Relaxed surfaces of LaAl3Sn2O8 (Pn-3m)

Miller indices refer to the conventional cell with roughly a = 9.6 Å. A slab's termination, or an adsorbate's site, needn't be the most stable one. Unless it was free, the lattice is the bulk crystal's, which may come from another functional.

A (110) slab (24 Al, 8 La, 64 O and 16 Sn atoms), relaxed in r2SCAN with the first 38 atoms held:
112
Lattice="9.5857 0 0 0 13.5562 0 0 0 29.207" pbc="T T F"
O 5.773 1.387 12.904
Sn 3.587 1.705 12.904
O 9.435 2.091 12.904
La 7.189 3.389 12.904
O 4.943 4.687 12.904
Sn 1.206 5.073 12.904
O 8.605 5.391 12.904
O 8.605 8.165 12.904
Sn 1.206 8.483 12.904
O 4.943 8.87 12.904
La 7.189 10.167 12.904
O 9.435 11.465 12.904
Sn 3.587 11.851 12.904
O 5.773 12.169 12.904
O 3.812 0 14.29
O 0.981 6.778 14.29
Sn 5.999 0 14.609
Al 0 1.695 14.598
Al 4.793 5.084 14.598
Sn 8.38 6.778 14.609
Al 4.793 8.473 14.598
Al 0 11.862 14.598
O 0.15 0 14.995
O 4.642 6.778 14.995
O 8.107 2.45 15.141
O 6.272 4.328 15.141
O 6.272 9.228 15.141
O 8.107 11.107 15.141
O 1.479 2.237 15.353
O 3.314 4.541 15.353
O 3.314 9.015 15.353
O 1.479 11.319 15.353
La 2.396 0 16.293
Al 2.396 3.389 16.293
Al 7.189 3.389 16.293
La 2.396 6.778 16.293
Al 2.396 10.167 16.293
Al 7.189 10.167 16.293
O 4.626 0 7.752
O 0.167 6.778 7.752
Al 4.777 1.629 8.176
Al 0.016 5.149 8.176
Al 0.016 8.407 8.176
Al 4.777 11.927 8.176
O 6.139 2.493 8.467
O 8.24 4.286 8.467
O 8.24 9.271 8.467
O 6.139 11.064 8.467
O 3.211 2.137 8.595
O 1.582 4.641 8.595
O 1.582 8.915 8.595
O 3.211 11.419 8.595
Al 2.396 3.389 9.53
Al 7.189 3.389 9.501
Al 2.396 10.167 9.53
Al 7.189 10.167 9.501
La 2.161 0 9.604
La 2.632 6.778 9.604
O 1.371 2.274 10.393
O 3.422 4.504 10.393
O 3.422 9.052 10.393
O 1.371 11.282 10.393
O 8.003 2.361 10.677
O 6.375 4.418 10.677
O 6.375 9.139 10.677
O 8.003 11.196 10.677
O 0.173 0 10.842
O 4.62 6.778 10.842
Sn 6.008 0 11.247
Al 9.515 1.707 11.223
Al 4.864 5.071 11.223
Sn 8.37 6.778 11.247
Al 4.864 8.486 11.223
Al 9.515 11.849 11.223
O 3.744 0 11.384
O 1.049 6.778 11.384
O 3.372 2.189 17.098
O 1.421 4.589 17.098
O 1.421 8.967 17.098
O 3.372 11.367 17.098
O 6.305 2.334 17.354
O 8.074 4.444 17.354
O 8.074 9.113 17.354
O 6.305 11.222 17.354
O 4.606 0 17.988
Sn 8.341 0 17.992
O 0.187 6.778 17.988
Sn 6.038 6.778 17.992
Al 4.763 1.771 18.099
Al 0.03 5.007 18.099
Al 0.03 8.55 18.099
Al 4.763 11.785 18.099
O 0.869 0 18.205
O 3.924 6.778 18.205
La 7.189 3.389 19.448
La 7.189 10.167 19.448
O 4.914 2.745 19.555
O 9.464 4.033 19.555
O 9.464 9.523 19.555
O 4.914 10.811 19.555
O 8.465 1.351 19.724
O 5.914 5.427 19.724
O 5.914 8.129 19.724
O 8.465 12.205 19.724
Sn 1.08 1.778 19.775
Sn 3.713 5 19.775
Sn 3.713 8.556 19.775
Sn 1.08 11.778 19.775
O 0.792 0 21.106
O 4.001 6.778 21.106
Sn 8.368 0 21.377
Sn 6.01 6.778 21.377

A (211) slab (36 Al, 12 La, 96 O and 24 Sn atoms), relaxed in r2SCAN with the first 60 atoms held:
168
Lattice="13.5562 0 0 0 16.6029 0 0 0 27.405" pbc="T T F"
La 3.389 4.151 11.746
La 10.167 4.151 11.746
Sn 6.778 6.231 11.733
Sn 0 2.071 11.758
O 6.778 14.402 12.101
O 4.328 1.794 12.288
O 9.228 1.794 12.288
O 4.541 9.922 12.411
O 9.015 9.922 12.411
O 0 15.457 12.372
O 0 7.329 12.618
Al 1.695 6.918 12.724
Al 11.862 6.918 12.724
Sn 5.073 13.14 12.718
Sn 8.483 13.14 12.718
Al 1.695 15.219 12.724
Al 11.862 15.219 12.724
O 5.391 4.968 12.902
O 8.165 4.968 12.902
O 2.237 8.388 13.496
O 11.319 8.388 13.496
O 2.091 5.447 13.58
O 11.465 5.447 13.58
O 2.45 16.516 13.618
O 11.107 16.516 13.618
Al 3.389 1.384 13.702
Al 10.167 1.384 13.702
Sn 6.778 3.446 13.702
O 6.778 7.233 13.702
La 0 9.685 13.702
Al 3.389 9.685 13.702
La 6.778 9.685 13.702
Al 10.167 9.685 13.702
O 6.778 12.137 13.702
Sn 6.778 15.924 13.702
O 2.45 2.854 13.787
O 11.107 2.854 13.787
O 2.091 13.923 13.825
O 11.465 13.923 13.825
O 2.237 10.982 13.909
O 11.319 10.982 13.909
O 5.391 14.402 14.503
O 8.165 14.402 14.503
Al 1.695 4.151 14.681
Al 11.862 4.151 14.681
Sn 5.073 6.231 14.687
Sn 8.483 6.231 14.687
Al 1.695 12.452 14.681
Al 11.862 12.452 14.681
O 0 12.041 14.787
O 0 3.914 15.033
O 4.541 9.448 14.994
O 9.015 9.448 14.994
O 4.328 0.973 15.117
O 9.228 0.973 15.117
O 6.778 4.968 15.304
Sn 0 0.696 15.647
Sn 6.778 13.14 15.672
La 3.389 15.219 15.659
La 10.167 15.219 15.659
Sn 13.42 11.759 7.709
Sn 1.165 8.488 7.829
O 0.016 2.597 8.036
La 10.239 9.362 8.023
O 6.773 4.421 8.206
O 11.144 7.522 8.373
O 1.2 10.414 8.584
O 11.831 10.805 8.649
Sn 1.76 1.542 8.731
Sn 11.823 1.556 8.72
O 1.988 15.909 8.698
O 11.593 15.944 8.694
O 2.723 7.874 8.762
Al 5.3 4.206 9.015
Al 8.234 4.245 9.038
O 4.366 13.913 9.302
O 9.205 13.995 9.254
Sn 0.03 4.324 9.366
O 9.392 5.393 9.429
O 4.159 5.345 9.462
O 8.921 10.881 9.543
Al 5.094 12.388 9.548
Al 8.47 12.511 9.568
O 0.037 12.686 9.598
O 6.781 12.831 9.592
Al 10.265 6.881 9.749
O 4.703 10.767 9.657
Al 3.291 15.293 9.726
Al 10.278 15.362 9.719
La 6.763 15.344 9.838
O 4.998 2.836 9.95
O 9.209 8.306 9.905
La 0.022 15.154 9.921
O 0.007 0.91 9.97
O 8.542 2.897 10.003
Al 3.554 6.941 9.953
O 4.617 16.454 9.999
O 8.937 16.501 9.981
Sn 1.651 11.357 10.494
O 1.412 3.251 10.608
O 12.167 3.299 10.616
O 4.93 7.788 10.593
Sn 11.918 11.662 10.676
Al 5.107 1.334 10.819
Al 8.431 1.358 10.821
Al 5.133 9.505 10.816
Al 8.497 9.632 10.784
O 6.773 0.817 11.043
O 2.335 14.911 11.129
O 11.212 14.927 11.126
O 11.002 6.462 11.249
O 6.835 9.618 11.172
O 2.529 6.412 11.257
O 13.515 10.613 11.412
O 13.515 8.758 15.993
O 2.529 12.958 16.148
O 6.835 9.752 16.233
O 11.002 12.909 16.156
O 11.212 4.443 16.279
O 2.335 4.459 16.276
O 6.773 1.951 16.362
Al 5.107 1.433 16.586
Al 8.431 1.41 16.584
Al 8.497 9.739 16.621
Al 5.133 9.865 16.589
Sn 11.918 7.708 16.729
O 4.93 11.583 16.812
O 1.412 16.119 16.797
O 12.167 16.071 16.789
Sn 1.651 8.013 16.911
O 0.007 1.857 17.435
O 4.617 2.916 17.406
O 8.937 2.869 17.424
O 8.542 16.474 17.402
La 0.022 4.216 17.484
O 9.209 11.064 17.5
Al 3.554 12.429 17.452
O 4.998 16.534 17.455
La 6.763 4.026 17.567
Al 10.278 4.008 17.686
Al 3.291 4.077 17.679
O 4.703 8.603 17.748
Al 10.265 12.489 17.656
O 6.781 6.539 17.813
O 0.037 6.684 17.807
Al 8.47 6.859 17.836
Al 5.094 6.982 17.857
O 8.921 8.489 17.862
O 4.159 14.025 17.943
O 9.392 13.977 17.976
Sn 0.03 15.046 18.039
O 4.366 5.457 18.103
O 9.205 5.375 18.151
Al 8.234 15.125 18.367
Al 5.3 15.165 18.39
O 2.723 11.497 18.643
Sn 1.76 1.226 18.674
Sn 11.823 1.211 18.685
O 11.593 3.426 18.711
O 1.988 3.461 18.707
O 11.831 8.565 18.756
O 1.2 8.956 18.821
O 11.144 11.848 19.032
O 6.773 14.95 19.199
O 0.016 0.17 19.369
La 10.239 10.008 19.382
Sn 1.165 10.882 19.576
Sn 13.42 7.611 19.696

A (110) slab (24 Al, 8 La, 64 O and 16 Sn atoms), relaxed in r2SCAN with the first 46 atoms held:
112
Lattice="9.5857 0 0 0 13.5562 0 0 0 27.8095" pbc="T T F"
Sn 5.999 0 11.506
Al 0 1.695 11.517
Al 4.793 5.084 11.517
Sn 8.38 6.778 11.506
Al 4.793 8.473 11.517
Al 0 11.862 11.517
O 3.812 0 11.825
O 0.981 6.778 11.825
O 5.773 1.387 13.211
Sn 3.587 1.705 13.211
O 9.435 2.091 13.211
La 7.189 3.389 13.211
O 4.943 4.687 13.211
Sn 1.206 5.073 13.211
O 8.605 5.391 13.211
O 8.605 8.165 13.211
Sn 1.206 8.483 13.211
O 4.943 8.87 13.211
La 7.189 10.167 13.211
O 9.435 11.465 13.211
Sn 3.587 11.851 13.211
O 5.773 12.169 13.211
O 3.812 0 14.598
O 0.981 6.778 14.598
Sn 5.999 0 14.917
Al 0 1.695 14.906
Al 4.793 5.084 14.906
Sn 8.38 6.778 14.917
Al 4.793 8.473 14.906
Al 0 11.862 14.906
O 0.15 0 15.303
O 4.642 6.778 15.303
O 8.107 2.45 15.448
O 6.272 4.328 15.448
O 6.272 9.228 15.448
O 8.107 11.107 15.448
O 1.479 2.237 15.661
O 3.314 4.541 15.661
O 3.314 9.015 15.661
O 1.479 11.319 15.661
La 2.396 0 16.6
Al 2.396 3.389 16.6
Al 7.189 3.389 16.6
La 2.396 6.778 16.6
Al 2.396 10.167 16.6
Al 7.189 10.167 16.6
O 4.557 0 8.133
O 0.236 6.778 8.133
O 0.581 0 8.186
O 4.212 6.778 8.186
Al 4.843 1.645 8.459
Al 9.536 5.133 8.459
Al 9.536 8.424 8.459
Al 4.843 11.911 8.459
O 6.342 2.307 8.67
O 8.037 4.471 8.67
O 8.037 9.085 8.67
O 6.342 11.249 8.67
Sn 8.353 0 8.915
O 3.37 2.282 8.949
O 1.423 4.497 8.949
Sn 6.025 6.778 8.915
O 1.423 9.06 8.949
O 3.37 11.275 8.949
La 2.22 0 9.642
La 2.572 6.778 9.642
Al 7.189 3.389 9.73
Al 7.189 10.167 9.73
Al 2.396 3.389 9.895
Al 2.396 10.167 9.895
O 1.498 2.168 10.764
O 3.295 4.611 10.764
O 3.295 8.946 10.764
O 1.498 11.389 10.764
O 8.158 2.458 10.855
O 6.22 4.32 10.855
O 6.22 9.236 10.855
O 8.158 11.098 10.855
O 9.498 0 11.004
O 4.88 6.778 11.004
O 3.35 2.227 17.457
O 1.443 4.552 17.457
O 1.443 9.005 17.457
O 3.35 11.33 17.457
O 6.254 2.419 17.699
O 8.125 4.359 17.699
O 8.125 9.198 17.699
O 6.254 11.137 17.699
O 4.632 0 18.219
O 0.161 6.778 18.219
Al 4.754 1.742 18.366
Al 0.039 5.036 18.366
Al 0.039 8.52 18.366
Al 4.754 11.814 18.366
O 0.991 0 18.477
Sn 8.51 0 18.508
O 3.802 6.778 18.477
Sn 5.869 6.778 18.508
La 7.189 3.389 19.749
La 7.189 10.167 19.749
O 4.805 2.658 19.889
O 9.573 4.12 19.889
O 9.573 9.436 19.889
O 4.805 10.898 19.889
O 8.62 1.515 19.988
O 5.759 5.263 19.988
O 5.759 8.293 19.988
O 8.62 12.041 19.988
Sn 0.932 2.248 20.09
Sn 3.861 4.53 20.09
Sn 3.861 9.026 20.09
Sn 0.932 11.308 20.09

A (111) slab (24 Al, 8 La, 64 O and 16 Sn atoms), relaxed in r2SCAN with the first 39 atoms held:
112
Lattice="13.5562 0 0 6.7781 11.74 0 0 0 26.4321" pbc="T T F"
O 4.541 2.622 11.235
O 9.015 2.622 11.235
O 6.778 6.496 11.235
Sn 13.556 7.827 11.703
O 13.556 1.601 11.815
O 8.165 10.939 11.815
O 18.948 10.939 11.815
O 11.319 4.12 12.295
O 15.793 4.12 12.295
O 9.228 7.743 12.295
O 17.885 7.743 12.295
O 11.465 11.617 12.295
O 15.648 11.617 12.295
Sn 1.705 0.985 13.078
Sn 11.851 0.985 13.078
Sn 6.778 9.771 13.078
O 13.556 4.998 13.354
O 11.107 9.241 13.354
O 16.006 9.241 13.354
O 6.778 3.913 13.45
Al 11.862 4.892 13.765
Al 15.251 4.892 13.765
Al 10.167 7.827 13.765
Al 16.945 7.827 13.765
Al 11.862 10.762 13.765
Al 15.251 10.762 13.765
O 0 0 14.08
O 11.107 6.412 14.176
O 16.006 6.412 14.176
O 13.556 10.655 14.176
Sn 5.073 2.929 14.453
Sn 8.483 2.929 14.453
Sn 6.778 5.882 14.453
O 11.465 4.036 15.236
O 15.648 4.036 15.236
O 9.228 7.911 15.236
O 17.885 7.911 15.236
O 11.319 11.533 15.236
O 15.793 11.533 15.236
O 2.466 1.424 7.688
O 11.09 1.424 7.688
O 6.778 8.892 7.688
O 13.556 7.827 7.912
O 13.556 3.053 8.047
O 9.422 10.213 8.047
O 17.69 10.213 8.047
Al 3.159 0.056 8.378
Al 10.397 0.056 8.378
Al 1.628 2.708 8.378
Al 11.928 2.708 8.378
Al 5.247 8.976 8.378
Al 8.309 8.976 8.378
O 6.778 3.913 8.543
Sn 11.904 6.873 8.848
Sn 15.208 6.873 8.848
Sn 13.556 9.734 8.848
O 4.144 0.069 9.749
O 9.412 0.069 9.749
O 2.132 3.555 9.749
O 11.424 3.555 9.749
O 4.766 8.116 9.749
O 8.791 8.116 9.749
O 13.556 6.219 10.141
O 12.164 8.631 10.141
O 14.948 8.631 10.141
Sn 0 0 10.422
La 6.778 3.913 10.476
O 6.778 1.062 10.648
O 4.308 5.339 10.648
O 9.248 5.339 10.648
Al 5.09 0.989 10.993
Al 8.466 0.989 10.993
Al 3.401 3.913 10.993
Al 10.155 3.913 10.993
Al 5.09 6.838 10.993
Al 8.467 6.838 10.993
La 13.556 4.004 11.186
La 10.246 9.738 11.186
La 16.867 9.738 11.186
O 6.778 2.281 15.772
O 5.365 4.729 15.772
O 8.191 4.729 15.772
Sn 13.556 7.827 16.128
O 13.556 2.32 16.348
O 8.787 10.58 16.348
O 18.325 10.58 16.348
La 0 0 16.583
Al 11.924 2.981 16.573
Al 15.188 2.981 16.573
La 10.413 6.012 16.585
La 16.7 6.012 16.585
Al 8.544 8.836 16.573
Al 18.568 8.836 16.573
La 13.556 11.457 16.585
Al 10.176 11.663 16.573
Al 16.936 11.663 16.573
O 2.514 1.451 16.672
O 11.043 1.451 16.672
O 6.778 8.837 16.672
Sn 6.778 3.913 17.133
O 12.185 7.035 17.416
O 14.927 7.035 17.416
O 13.556 9.41 17.416
O 11.901 4.238 17.805
O 15.212 4.238 17.805
O 9.62 8.187 17.805
O 17.492 8.187 17.805
O 11.276 11.055 17.805
O 15.837 11.055 17.805
Sn 13.556 5.286 18.655
Sn 11.356 9.097 18.655
Sn 15.757 9.097 18.655

A (210) slab (36 Al, 12 La, 96 O and 24 Sn atoms), relaxed in r2SCAN with the first 100 atoms held:
168
Lattice="9.5857 0 0 0 21.4343 0 0 0 31.3738" pbc="T T F"
O 0.981 4.725 12.047
O 6.272 7.318 12.015
O 3.314 14.208 12.107
La 7.189 1.072 12.291
Al 4.793 6.43 12.291
La 2.396 11.789 12.291
Al 0 17.147 12.291
O 1.479 9.37 12.474
O 3.812 18.852 12.534
O 8.107 9.101 12.609
O 8.107 16.259 12.566
O 4.943 2.303 12.701
Sn 1.206 2.669 12.823
O 1.479 16.394 12.835
Sn 5.999 18.752 12.837
O 8.605 2.971 12.924
O 0.15 18.63 13.203
Al 0 9.645 13.362
Al 2.396 15.004 13.362
Al 7.189 15.004 13.362
Al 0 20.363 13.362
O 0.15 11.379 13.522
O 8.605 5.602 13.801
Sn 1.206 5.905 13.902
Sn 5.999 11.256 13.888
O 1.479 13.614 13.889
O 4.943 6.271 14.024
O 8.107 20.907 14.116
O 3.812 11.156 14.19
O 8.107 13.749 14.158
O 1.479 20.638 14.25
Al 4.793 2.143 14.434
La 7.189 7.502 14.434
Al 0 12.861 14.434
La 2.396 18.219 14.434
O 3.314 15.8 14.618
O 6.272 1.255 14.71
O 0.981 3.848 14.678
O 9.435 8.733 14.844
O 6.272 15.531 14.752
O 3.314 1.39 14.979
Sn 8.38 3.748 14.98
Sn 3.587 9.099 14.966
O 5.773 9.402 15.067
O 4.642 3.626 15.346
Al 2.396 0 15.506
Al 7.189 0 15.506
Al 4.793 5.359 15.506
Al 4.793 16.076 15.506
O 4.642 17.809 15.665
O 5.773 12.033 15.944
Sn 3.587 12.335 16.045
Sn 8.38 17.687 16.031
O 3.314 20.044 16.033
O 9.435 12.701 16.167
O 6.272 5.903 16.259
O 0.981 17.586 16.334
O 6.272 20.179 16.302
O 3.314 5.634 16.394
La 2.396 3.215 16.577
Al 0 8.574 16.577
La 7.189 13.932 16.577
Al 4.793 19.291 16.577
O 1.479 0.796 16.761
O 3.812 10.279 16.821
O 8.107 0.527 16.896
O 8.107 7.686 16.853
O 4.943 15.163 16.988
O 1.479 7.82 17.122
Sn 5.999 10.178 17.124
Sn 1.206 15.53 17.11
O 8.605 15.832 17.211
O 0.15 10.056 17.49
Al 0 1.072 17.649
Al 2.396 6.43 17.649
Al 7.189 6.43 17.649
Al 0 11.789 17.649
O 0.15 2.805 17.809
O 8.605 18.463 18.088
Sn 5.999 2.683 18.175
O 1.479 5.04 18.176
Sn 1.206 18.765 18.188
O 4.943 19.131 18.311
O 8.107 5.175 18.445
O 8.107 12.334 18.403
O 3.812 2.582 18.477
O 1.479 12.065 18.537
Al 0 4.287 18.721
La 2.396 9.645 18.721
Al 4.793 15.004 18.721
La 7.189 20.363 18.721
O 3.314 7.226 18.905
O 6.272 6.957 19.039
O 6.272 14.116 18.997
O 0.981 16.709 18.965
O 9.435 0.159 19.131
Sn 3.587 0.526 19.253
O 3.314 14.251 19.266
Sn 8.38 16.608 19.267
O 5.773 0.828 19.354
O 3.293 1.192 7.947
La 2.637 20.471 8.046
O 7.974 3.477 8.057
O 1.08 18.922 8.235
Al 9.48 4.198 8.251
O 0.17 5.856 8.472
O 7.761 17.741 8.576
O 1.335 3.442 8.683
Al 2.301 1.976 9.1
Sn 6.61 19.377 9.093
Al 7.28 2.454 9.216
Al 9.34 18.382 9.197
Al 9.544 7.29 9.358
O 1.284 0.556 9.479
O 8.571 19.942 9.741
O 5.212 15.043 9.797
O 8.175 1.235 9.938
O 8.128 7.902 9.91
O 1.489 7.671 9.975
O 3.597 19.713 9.974
La 2.502 5.252 10.214
La 7.137 16.039 10.243
Al 9.397 21.43 10.207
O 6.038 2.779 10.278
O 3.123 2.924 10.403
O 6.247 9.85 10.509
Al 4.823 10.673 10.51
O 9.518 17.304 10.55
Sn 3.647 17.726 10.632
O 3.292 9.939 10.695
O 5.881 18.039 10.739
O 4.505 12.277 10.914
Al 4.656 3.159 11.238
Al 2.378 8.542 11.228
Al 7.192 8.582 11.194
Al 4.797 14.048 11.16
O 4.516 4.916 11.41
O 3.303 7.158 11.732
Sn 3.701 20.878 11.726
Sn 8.386 4.797 11.829
O 5.796 20.666 11.94
O 9.449 21.427 11.947
O 6.25 14.333 12.085
Al 2.692 12.762 19.47
Al 6.964 12.704 19.598
O 4.874 16.469 19.592
Al 5.364 18.046 19.567
Al 4.76 7.288 19.891
O 3.514 11.453 20.181
O 5.872 3.393 20.279
O 4.693 9.038 20.265
O 6.706 18.739 20.315
Sn 3.695 3.671 20.471
O 9.52 4.488 20.519
Al 4.957 10.648 20.623
La 7.163 5.474 20.719
O 6.315 11.642 20.734
O 1.308 9.115 20.761
Sn 1.289 6.027 20.959
O 3.906 1.654 21.113
O 4.992 6.101 21.138
Sn 8.854 9.23 21.228
Sn 5.967 1.511 21.358
O 8.672 7.142 21.64
Sn 2.13 8.876 22.722
O 1.486 6.875 23.03
O 0.073 9.183 23.198
Sn 9.161 7.21 23.742
